Relaxed structures: P4/mmm FePd(101) on P42/mnm GeO2(101)

2 cells of FePd(101) on 1 of GeO2(101), with [10-1] along [010]; the film is strained by −2.7% and −4.3% in the plane and +3.8% along its normal. The learned potential PET-MAD placed the film on the substrate, for up to three pairs of terminations. DFT then relaxed up to 6 Å on each side of the interface, with the rest of the substrate held and the rest of the film rigid, and the same atoms of each slab alone.

The slab of P42/mnm GeO2(101) alone (16 Ge and 32 O atoms), relaxed in r2SCAN+rVV10:
48
Lattice="4.3996 0 0 0 5.2558 0 0 0 32" pbc="T T F"
O 0.731 1.678 6.694
O 1.466 4.305 6.695
Ge 0.379 0.202 7.567
Ge 1.815 2.829 7.566
O 2.976 1.628 8.25
O 3.619 4.257 8.255
O 0.921 0.387 9.291
O 1.278 3.014 9.291
Ge 2.243 1.548 9.979
Ge 4.356 4.176 9.981
O 3.079 0.058 10.729
O 3.519 2.686 10.73
O 1.348 1.473 11.649
O 0.853 4.1 11.649
Ge 0 2.609 12.39
Ge 2.2 5.237 12.39
O 3.544 1.106 13.125
O 3.055 3.734 13.125
O 0.856 2.539 14.062
O 1.344 5.167 14.062
Ge 0 1.036 14.797
Ge 2.2 3.664 14.797
O 3.055 2.161 15.532
O 3.544 4.789 15.532
O 0.856 0.966 16.468
O 1.344 3.594 16.468
Ge 2.2 2.091 17.204
Ge 0 4.719 17.204
O 3.055 0.588 17.939
O 3.544 3.216 17.939
O 1.344 2.021 18.875
O 0.856 4.649 18.875
Ge 2.2 0.518 19.61
Ge 0 3.146 19.61
O 3.545 1.655 20.353
O 3.055 4.284 20.353
O 1.317 0.44 21.272
O 0.882 3.068 21.273
Ge 0.043 1.577 22.019
Ge 2.156 4.205 22.019
O 3.472 0.117 22.711
O 3.127 2.744 22.711
O 0.783 1.493 23.75
O 1.416 4.12 23.749
Ge 4.027 0.28 24.43
Ge 2.571 2.907 24.43
O 2.936 1.432 25.297
O 3.662 4.06 25.297

The strained slab of P4/mmm FePd(101) alone (12 Fe and 12 Pd atoms), relaxed in r2SCAN+rVV10:
24
Lattice="4.3996 0 0 0 5.2558 0 0 0 25.6" pbc="T T F"
Pd 1.219 2.52 7.195
Pd 1.22 5.148 7.195
Fe 3.4 1.212 7.321
Fe 3.4 3.828 7.321
Fe 1.928 1.206 9.381
Fe 1.928 3.835 9.381
Pd 4.138 2.521 9.51
Pd 4.137 5.149 9.509
Fe 0.34 1.206 11.738
Pd 2.533 2.521 11.666
Fe 0.34 3.835 11.738
Pd 2.533 5.149 11.666
Fe 3.253 1.207 13.935
Pd 1.053 2.521 13.935
Fe 3.253 3.835 13.935
Pd 1.053 5.149 13.935
Fe 1.736 1.207 16.204
Pd 3.936 2.521 16.204
Fe 1.736 3.835 16.204
Pd 3.936 5.149 16.204
Fe 0.219 1.207 18.473
Pd 2.419 2.521 18.473
Fe 0.219 3.835 18.473
Pd 2.419 5.149 18.473
